Relaxed structures from a DFT study of interstitial H in amorphous In-Ga-Zn oxide (In:Ga:Zn = 2:1:3)

They can include metastable forms and reference structures, such as a clean host or a free molecule. Learned potentials proposed many of the starting structures, and made any amorphous part.

A periodic cell (Ga12In24O90Zn36), relaxed in r2SCAN:
162
Lattice="12.6289 0 0 0 12.6289 0 0 0 12.6289" pbc="T T T"
O 4.612 1.119 0.085
O 8.444 2.71 0.154
O 10.359 4.846 0.443
O 5.664 4.119 0.569
Zn 11.791 11.915 0.555
O 2.129 3.563 0.68
O 0.35 6.959 0.684
O 7.62 7.133 0.784
O 8.677 10.395 0.814
O 0.625 0.563 0.87
Zn 11.934 8.725 1.081
In 6.647 11.319 1.117
Zn 9.186 1.377 1.277
Zn 8.834 5.833 1.549
In 1.876 5.585 1.634
Zn 1.451 2.181 1.743
O 1.936 10.161 1.74
Zn 4.46 1.08 1.986
In 5.949 7.809 2.123
Zn 1.712 12.059 2.084
O 8.122 0.034 2.312
O 6.061 2.217 2.328
In 11.11 4.082 2.306
O 5.04 5.971 2.346
O 10.941 11.841 2.324
Ga 5.998 4.227 2.483
Ga 9.255 11.163 2.457
O 6.713 9.777 2.594
O 5.421 12.093 2.71
O 2.751 1.074 2.754
O 9.99 2.357 2.835
O 7.796 4.638 2.866
O 0.147 5.196 2.882
O 0.023 2.595 2.983
O 10.12 5.991 2.997
O 11.776 8.835 2.989
Ga 2.493 8.916 3.031
O 2.322 7.074 3.08
O 4.321 8.939 3.07
O 2.739 4.244 3.221
Zn 11.922 6.887 3.21
In 11.609 0.854 3.451
Ga 5.059 10.528 3.705
O 0.664 12.164 3.737
O 7.061 7.481 3.836
In 6.642 0.829 3.877
O 9.162 10.277 4.038
Zn 8.809 3.324 4.06
Zn 3.799 2.779 4.206
O 5.189 4.106 4.21
In 3.885 5.876 4.152
Zn 0.022 10.377 4.152
Ga 7.697 9.147 4.288
In 1.054 3.977 4.466
In 8.458 6.118 4.516
O 3.525 11.227 4.532
O 1.6 9.274 4.642
In 2.381 0.378 4.776
Zn 10.719 8.55 4.778
O 4.736 1.223 5.073
O 7.468 2.439 5.139
O 12.01 6.924 5.218
O 6.156 9.915 5.199
O 10.921 0.48 5.372
O 2.195 2.395 5.384
O 9.662 4.57 5.428
O 8.996 8.023 5.429
O 7.723 12.396 5.433
O 2.195 5.558 5.681
O 11.534 10.031 5.738
Zn 9.996 11.329 5.68
O 12.168 3.412 5.827
In 1.387 7.494 5.752
Zn 6.114 3.799 5.856
Zn 11.399 5.246 6.04
O 4.746 6.481 6.013
O 7.237 5.32 6.075
Zn 5.135 8.425 6.189
In 2.746 10.546 6.355
Ga 8.063 1.271 6.46
Ga 11.34 1.888 6.523
O 1.458 12.155 6.497
O 3.307 8.639 6.754
In 6.817 11.093 6.938
Zn 8.705 4.571 7.145
O 8.942 10.55 7.141
In 4.696 1.231 7.187
O 9.599 1.968 7.164
Zn 1.597 2.555 7.24
Zn 6.527 6.555 7.341
Zn 8.79 8.498 7.345
O 4.688 11.556 7.305
O 5.019 3.422 7.444
In 3.661 5.354 7.507
O 6.704 8.547 7.472
Zn 11.947 9.239 7.49
O 0.811 7.961 7.707
O 6.769 0.878 7.76
O 12.524 1.689 7.978
O 11.56 5.497 7.976
O 8.608 6.486 8.095
O 2.933 1.42 8.261
O 1.978 4.226 8.263
In 0.689 12.214 8.498
O 10.482 8.376 8.608
O 8.136 3.746 8.734
Zn 2.661 8.606 8.695
O 2.292 10.685 8.67
O 5.466 5.834 8.819
Ga 10.336 6.551 8.811
O 11.914 10.668 8.813
In 0.764 6.072 8.909
Zn 9.055 2.136 9.026
Zn 9.252 10.958 9.005
Ga 4.068 11.085 9.02
O 2.802 6.692 9.136
O 7.131 10.963 9.075
In 6.112 3.874 9.412
Zn 6.431 9.123 9.359
Zn 3.01 2.855 9.552
Zn 12.427 2.976 9.631
O 4.521 9.38 9.594
O 9.224 0.286 9.732
In 6.819 0.197 9.925
Zn 7.839 6.424 9.936
O 4.706 12.4 10.107
O 10.57 2.645 10.34
O 12.439 0.19 10.419
O 6.58 2.152 10.474
O 4.2 4.019 10.538
O 9.893 5.914 10.508
Zn 4.123 6.138 10.485
O 0.043 7.551 10.467
In 11.543 9.381 10.484
O 12.624 4.814 10.553
O 7.529 8.179 10.569
Ga 10.759 0.811 10.716
O 1.438 2.438 10.665
O 9.641 10.275 10.79
O 7.314 4.947 11.04
In 9.21 4.016 11.366
Zn 1.247 0.794 11.633
Zn 1.43 4.157 11.606
O 2.553 8.96 11.603
Zn 4.524 8.969 11.585
Zn 1.602 7.356 11.742
In 11.527 6.242 11.854
O 5.013 7.157 11.87
Zn 8.958 11.71 11.896
O 2.447 11.885 11.921
Ga 4.27 12.154 11.874
O 7.204 12.554 12.084
O 2.59 5.742 12.155
In 8.665 8.663 12.176
Zn 6.321 5.894 12.411
O 10.631 8.127 12.361
O 12.498 10.226 12.397
O 10.326 0.384 12.471
Zn 3.881 4.055 12.497
Ga 1.751 10.279 12.494
In 6.47 2.165 12.575
O 5.045 10.608 12.557
